Relaxed structures: Pm-3m HoHg(100) on Fm-3m MgO(100)

5 cells of HoHg(100) on 8 of MgO(100), with [02-1] along [001]; the film is strained by +2.3% and +2.3% in the plane and −2.8% along its normal. The learned potential PET-MAD placed the film on the substrate, for up to three pairs of terminations. DFT then relaxed up to 6 Å on each side of the interface, with the rest of the substrate held and the rest of the film rigid, and the same atoms of each slab alone.

The interface (20 Hg, 20 Ho, 72 Mg and 72 O atoms), relaxed in r2SCAN+rVV10:
184
Lattice="5.9181 5.9181 0 -5.9181 5.9181 0 0 0 46.08" pbc="T T F"
O 1.477 1.479 7.082
Mg -0.003 2.959 7.098
Mg 2.956 2.959 7.098
O -1.482 4.438 7.082
O 1.477 4.438 7.082
O 4.436 4.438 7.082
Mg -2.962 5.918 7.098
Mg -0.003 5.918 7.098
Mg 2.956 5.918 7.098
Mg 5.915 5.918 7.098
O -1.482 7.397 7.082
O 1.477 7.398 7.082
O 4.436 7.397 7.082
Mg -0.003 8.877 7.098
Mg 2.956 8.877 7.098
O 1.477 10.357 7.082
Mg 1.477 1.479 9.186
O -0.003 2.958 9.205
O 2.956 2.959 9.205
Mg -1.482 4.439 9.186
Mg 1.477 4.439 9.186
Mg 4.436 4.439 9.186
O -2.962 5.918 9.205
O -0.003 5.918 9.205
O 2.956 5.918 9.205
O 5.915 5.918 9.205
Mg -1.482 7.397 9.186
Mg 1.477 7.397 9.186
Mg 4.436 7.397 9.186
O -0.003 8.877 9.205
O 2.956 8.877 9.205
Mg 1.477 10.357 9.186
O 1.478 1.479 11.298
Mg -0.002 2.959 11.28
Mg 2.957 2.959 11.28
O -1.481 4.438 11.298
O 1.478 4.438 11.298
O 4.437 4.438 11.298
Mg -2.961 5.918 11.28
Mg -0.002 5.918 11.28
Mg 2.957 5.918 11.28
Mg 5.916 5.918 11.28
O -1.481 7.397 11.298
O 1.478 7.397 11.298
O 4.437 7.397 11.298
Mg -0.002 8.877 11.28
Mg 2.957 8.877 11.28
O 1.478 10.356 11.298
O 0 0 13.38
Mg -1.48 1.48 13.38
Mg 1.48 1.48 13.38
O -2.959 2.959 13.38
O 0 2.959 13.38
O 2.959 2.959 13.38
Mg -4.439 4.439 13.38
Mg -1.48 4.439 13.38
Mg 1.479 4.439 13.38
Mg 4.439 4.439 13.38
O -2.959 5.918 13.38
O 0 5.918 13.38
O 2.959 5.918 13.38
Mg -1.48 7.398 13.38
Mg 1.479 7.398 13.38
O 0 8.877 13.38
Mg 0 0 15.473
O -1.48 1.48 15.473
O 1.48 1.48 15.473
Mg -2.959 2.959 15.473
Mg 0 2.959 15.473
Mg 2.959 2.959 15.473
O -4.439 4.439 15.473
O -1.48 4.439 15.473
O 1.479 4.439 15.473
O 4.439 4.439 15.473
Mg -2.959 5.918 15.473
Mg 0 5.918 15.473
Mg 2.959 5.918 15.473
O -1.48 7.398 15.473
O 1.479 7.398 15.473
Mg 0 8.877 15.473
O 0 0 17.565
Mg -1.48 1.48 17.565
Mg 1.48 1.48 17.565
O -2.959 2.959 17.565
O 0 2.959 17.565
O 2.959 2.959 17.565
Mg -4.439 4.439 17.565
Mg -1.48 4.439 17.565
Mg 1.479 4.439 17.565
Mg 4.439 4.439 17.565
O -2.959 5.918 17.565
O 0 5.918 17.565
O 2.959 5.918 17.565
Mg -1.48 7.398 17.565
Mg 1.479 7.398 17.565
O 0 8.877 17.565
Mg 2.964 5.919 19.647
O -1.474 1.484 19.66
Mg -2.964 2.969 19.667
Mg 0.002 2.953 19.66
O -4.438 4.446 19.684
O -1.487 4.439 19.668
O 1.483 4.428 19.655
Mg -5.91 5.917 19.676
Mg -2.959 5.916 19.676
Mg -0.011 5.914 19.66
O -4.428 7.39 19.686
O -1.481 7.392 19.679
O 1.468 7.406 19.663
Mg -2.947 8.865 19.671
Mg -0.007 8.887 19.672
O -1.475 10.355 19.669
Mg -1.475 1.489 21.749
Mg 1.491 4.424 21.716
O -0.033 5.892 21.747
O 2.966 5.922 21.686
Mg 1.458 7.416 21.725
O -2.968 2.99 21.772
O 0.005 2.954 21.752
Mg -1.498 4.428 21.77
Mg -4.438 4.455 21.827
Mg 4.443 4.456 21.778
O -5.899 5.921 21.806
Mg -4.419 7.378 21.803
Mg -1.469 7.376 21.812
O -2.928 8.843 21.798
O -0.025 8.902 21.802
O -2.947 5.911 21.868
O 1.511 4.439 23.717
Mg 2.893 5.994 23.704
O 1.452 7.374 23.731
Mg 0.029 2.957 23.811
Mg 0.107 5.844 23.828
O 4.417 7.416 23.78
Mg 2.959 2.984 23.9
Mg 2.901 8.775 23.925
Mg 0.027 8.893 23.912
Mg -0.044 0.079 23.986
O 1.487 1.519 24.029
O 4.345 4.549 23.958
O -1.367 7.316 24.02
O 1.458 10.36 24.001
O -1.452 4.348 24.119
Mg -2.946 5.88 24.082
Ho 3.892 4.703 26.277
Ho -0.926 7.358 26.347
Ho 1.641 1.92 26.519
Ho -1.439 3.818 26.464
Ho 1.187 10.214 26.611
Hg 2.282 7.6 27.435
Hg 1.061 4.819 27.595
Hg -0.679 0.935 27.959
Hg -2.776 5.761 28.39
Hg -1.708 9.037 28.673
Ho -1.73 3.224 29.887
Ho 3.067 5.678 29.906
Ho -0.289 6.704 29.907
Ho 1.709 2.146 29.958
Ho 0.683 10.393 29.988
Hg -0.495 0.893 31.711
Hg 0.688 4.444 31.711
Hg -2.863 5.627 31.711
Hg 1.872 7.995 31.711
Hg -1.679 9.178 31.711
Ho 1.872 2.076 33.49
Ho -1.679 3.26 33.49
Ho 3.055 5.627 33.49
Ho -0.495 6.811 33.49
Ho 0.688 10.362 33.49
Hg -0.493 0.9 35.298
Hg 0.691 4.451 35.298
Hg -2.86 5.635 35.298
Hg 1.874 8.002 35.298
Hg -1.677 9.185 35.298
Ho 1.87 2.072 37.151
Ho -1.681 3.255 37.151
Ho 3.054 5.623 37.151
Ho -0.497 6.806 37.151
Ho 0.686 10.357 37.151
Hg -0.498 0.885 38.758
Hg 0.685 4.436 38.758
Hg -2.865 5.619 38.758
Hg 1.869 7.987 38.758
Hg -1.682 9.17 38.758

The strained slab of Pm-3m HoHg(100) alone (20 Hg and 20 Ho atoms), relaxed in r2SCAN+rVV10:
40
Lattice="5.9181 5.9181 0 -5.9181 5.9181 0 0 0 25.6" pbc="T T F"
Ho 1.899 2.068 6.809
Ho -1.653 3.253 6.809
Ho 3.083 5.62 6.809
Ho -0.467 6.804 6.81
Ho 0.716 10.354 6.812
Hg -0.469 0.886 8.219
Hg 0.715 4.435 8.217
Hg -2.834 5.62 8.22
Hg 1.899 7.986 8.221
Hg -1.653 9.171 8.218
Ho 1.897 2.064 10.197
Ho -1.653 3.248 10.197
Ho 3.08 5.615 10.197
Ho -0.47 6.798 10.197
Ho 0.713 10.35 10.197
Hg -0.471 0.88 11.962
Hg 0.712 4.431 11.962
Hg -2.839 5.614 11.962
Hg 1.896 7.982 11.962
Hg -1.655 9.165 11.962
Ho 1.896 2.063 13.741
Ho -1.655 3.247 13.741
Ho 3.079 5.614 13.741
Ho -0.471 6.798 13.741
Ho 0.712 10.349 13.741
Hg -0.469 0.887 15.549
Hg 0.715 4.438 15.549
Hg -2.836 5.621 15.549
Hg 1.898 7.989 15.549
Hg -1.653 9.172 15.549
Ho 1.894 2.058 17.402
Ho -1.657 3.242 17.402
Ho 3.078 5.609 17.402
Ho -0.473 6.793 17.402
Ho 0.71 10.344 17.402
Hg -0.474 0.872 19.009
Hg 0.709 4.423 19.009
Hg -2.842 5.606 19.009
Hg 1.893 7.973 19.009
Hg -1.658 9.157 19.009

The interface (20 Hg, 20 Ho, 72 Mg and 72 O atoms), relaxed in r2SCAN+rVV10:
184
Lattice="5.9181 5.9181 0 -5.9181 5.9181 0 0 0 46.08" pbc="T T F"
O 1.477 1.479 6.97
Mg -0.003 2.959 6.986
Mg 2.956 2.959 6.986
O -1.482 4.438 6.97
O 1.477 4.438 6.97
O 4.436 4.438 6.97
Mg -2.962 5.918 6.986
Mg -0.003 5.918 6.986
Mg 2.956 5.918 6.986
Mg 5.915 5.918 6.986
O -1.482 7.397 6.97
O 1.477 7.398 6.97
O 4.436 7.397 6.97
Mg -0.003 8.877 6.986
Mg 2.956 8.877 6.986
O 1.477 10.357 6.97
Mg 1.477 1.479 9.074
O -0.003 2.958 9.093
O 2.956 2.959 9.093
Mg -1.482 4.439 9.074
Mg 1.477 4.439 9.074
Mg 4.436 4.439 9.074
O -2.962 5.918 9.093
O -0.003 5.918 9.093
O 2.956 5.918 9.093
O 5.915 5.918 9.093
Mg -1.482 7.397 9.074
Mg 1.477 7.397 9.074
Mg 4.436 7.397 9.074
O -0.003 8.877 9.093
O 2.956 8.877 9.093
Mg 1.477 10.357 9.074
O 1.478 1.479 11.186
Mg -0.002 2.959 11.169
Mg 2.957 2.959 11.169
O -1.481 4.438 11.186
O 1.478 4.438 11.186
O 4.437 4.438 11.186
Mg -2.961 5.918 11.169
Mg -0.002 5.918 11.169
Mg 2.957 5.918 11.169
Mg 5.916 5.918 11.169
O -1.481 7.397 11.186
O 1.478 7.397 11.186
O 4.437 7.397 11.186
Mg -0.002 8.877 11.169
Mg 2.957 8.877 11.169
O 1.478 10.356 11.186
O 0 0 13.269
Mg -1.48 1.48 13.269
Mg 1.48 1.48 13.269
O -2.959 2.959 13.269
O 0 2.959 13.269
O 2.959 2.959 13.269
Mg -4.439 4.439 13.269
Mg -1.48 4.439 13.269
Mg 1.479 4.439 13.269
Mg 4.439 4.439 13.269
O -2.959 5.918 13.269
O 0 5.918 13.269
O 2.959 5.918 13.269
Mg -1.48 7.398 13.269
Mg 1.479 7.398 13.269
O 0 8.877 13.269
Mg 0 0 15.361
O -1.48 1.48 15.361
O 1.48 1.48 15.361
Mg -2.959 2.959 15.361
Mg 0 2.959 15.361
Mg 2.959 2.959 15.361
O -4.439 4.439 15.361
O -1.48 4.439 15.361
O 1.479 4.439 15.361
O 4.439 4.439 15.361
Mg -2.959 5.918 15.361
Mg 0 5.918 15.361
Mg 2.959 5.918 15.361
O -1.48 7.398 15.361
O 1.479 7.398 15.361
Mg 0 8.877 15.361
O 0 0 17.454
Mg -1.48 1.48 17.454
Mg 1.48 1.48 17.454
O -2.959 2.959 17.454
O 0 2.959 17.454
O 2.959 2.959 17.454
Mg -4.439 4.439 17.454
Mg -1.48 4.439 17.454
Mg 1.479 4.439 17.454
Mg 4.439 4.439 17.454
O -2.959 5.918 17.454
O 0 5.918 17.454
O 2.959 5.918 17.454
Mg -1.48 7.398 17.454
Mg 1.479 7.398 17.454
O 0 8.877 17.454
Mg -0.001 0.001 19.554
O -1.48 1.481 19.556
O 1.478 1.481 19.556
Mg -2.958 2.96 19.555
Mg 0 2.96 19.557
Mg 2.958 2.958 19.555
O -4.438 4.44 19.553
O -1.478 4.439 19.557
O 1.479 4.437 19.557
O 4.437 4.438 19.553
Mg -2.958 5.919 19.555
Mg 0.001 5.917 19.556
Mg 2.959 5.918 19.555
O -1.479 7.396 19.555
O 1.481 7.397 19.555
Mg 0.001 8.877 19.553
O -0.003 0.005 21.649
O 0.002 8.875 21.643
Mg -1.483 1.483 21.661
Mg 1.477 1.48 21.661
O -2.953 2.964 21.657
O -0.001 2.964 21.672
O 2.954 2.957 21.657
Mg -4.436 4.442 21.652
Mg -1.477 4.442 21.664
Mg 1.48 4.435 21.664
Mg 4.435 4.438 21.653
O -2.956 5.919 21.657
O 0.004 5.911 21.665
O 2.956 5.915 21.657
Mg -1.478 7.395 21.657
Mg 1.484 7.396 21.657
O -4.438 4.441 23.746
Mg 0.009 8.885 23.725
O -1.48 10.355 23.747
Mg -0.014 11.819 23.739
O 1.473 1.474 23.779
Mg -0.003 2.948 23.782
O -1.476 4.45 23.81
O 1.485 4.429 23.813
Mg -2.973 5.925 23.76
Mg 0.008 5.939 23.77
Mg 2.966 5.915 23.762
O -1.477 7.398 23.759
O 1.485 7.396 23.76
O 4.43 7.403 23.779
Mg -2.936 8.864 23.756
Mg 2.945 8.888 23.757
Hg 1.938 4.011 26.598
Hg -1.527 5.141 26.604
Hg -5.092 6.393 26.668
Hg 3.189 7.535 26.652
Hg -0.374 8.701 26.716
Ho -3.912 4.012 28.228
Ho 4.346 5.158 28.222
Ho -2.741 7.536 28.243
Ho -0.381 2.812 28.285
Ho 0.827 6.344 28.266
Hg 2.006 3.981 30.117
Hg -1.56 5.185 30.116
Hg -5.117 6.35 30.101
Hg 3.176 7.543 30.104
Hg -0.366 8.731 30.093
Ho -0.372 2.808 31.774
Ho -3.923 3.991 31.774
Ho 4.362 5.175 31.774
Ho 0.811 6.358 31.774
Ho -2.739 7.542 31.774
Hg 1.995 3.991 33.552
Hg -1.556 5.175 33.552
Hg -5.107 6.358 33.552
Hg 3.179 7.542 33.552
Hg -0.372 8.726 33.552
Ho -0.371 2.804 35.352
Ho -3.922 3.988 35.352
Ho 4.363 5.171 35.352
Ho 0.812 6.355 35.352
Ho -2.738 7.539 35.352
Hg 1.995 3.994 37.32
Hg -1.556 5.177 37.32
Hg -5.107 6.361 37.32
Hg 3.179 7.544 37.32
Hg -0.372 8.728 37.32
Ho -0.372 2.802 38.921
Ho -3.923 3.985 38.921
Ho 4.363 5.169 38.921
Ho 0.812 6.353 38.921
Ho -2.739 7.536 38.921

The strained slab of Pm-3m HoHg(100) alone (20 Hg and 20 Ho atoms), relaxed in r2SCAN+rVV10:
40
Lattice="5.9181 5.9181 0 -5.9181 5.9181 0 0 0 25.6" pbc="T T F"
Hg 1.995 3.991 6.747
Hg -1.552 5.174 6.746
Hg -5.108 6.36 6.746
Hg 3.183 7.541 6.746
Hg -0.372 8.726 6.744
Ho -0.37 2.808 8.334
Ho -3.922 3.991 8.33
Ho 4.364 5.173 8.333
Ho 0.814 6.361 8.332
Ho -2.738 7.541 8.331
Hg 1.997 3.993 10.178
Hg -1.554 5.178 10.177
Hg -5.103 6.36 10.177
Hg 3.181 7.545 10.178
Hg -0.369 8.728 10.177
Ho -0.37 2.81 11.859
Ho -3.921 3.993 11.859
Ho 4.365 5.177 11.859
Ho 0.814 6.361 11.859
Ho -2.737 7.544 11.859
Hg 1.997 3.993 13.638
Hg -1.553 5.177 13.638
Hg -5.104 6.361 13.638
Hg 3.181 7.544 13.638
Hg -0.37 8.728 13.638
Ho -0.369 2.807 15.438
Ho -3.92 3.99 15.438
Ho 4.366 5.174 15.438
Ho 0.815 6.357 15.438
Ho -2.736 7.541 15.438
Hg 1.997 3.996 17.406
Hg -1.554 5.179 17.406
Hg -5.104 6.363 17.406
Hg 3.181 7.547 17.406
Hg -0.37 8.73 17.406
Ho -0.369 2.804 19.007
Ho -3.92 3.988 19.007
Ho 4.365 5.171 19.007
Ho 0.814 6.355 19.007
Ho -2.737 7.539 19.007
